Relaxed crystal structures

PaCuPO (P4/nmm), relaxed in r2SCAN:
{"group": "P4/nmm", "origin": 2, "cell": {"a": 3.779, "c": 8.29}, "sites": [["Pa", "2c", 0.25, 0.25, 0.3336], ["Cu", "2a", 0.75, 0.25, 0], ["P", "2c", 0.25, 0.25, 0.8253], ["O", "2b", 0.75, 0.25, 0.5]]}

CmCuPO (P4/nmm), relaxed in r2SCAN:
{"group": "P4/nmm", "origin": 2, "cell": {"a": 3.915, "c": 8.267}, "sites": [["Cm", "2c", 0.25, 0.25, 0.3525], ["Cu", "2a", 0.75, 0.25, 0], ["P", "2c", 0.25, 0.25, 0.8471], ["O", "2b", 0.75, 0.25, 0.5]]}
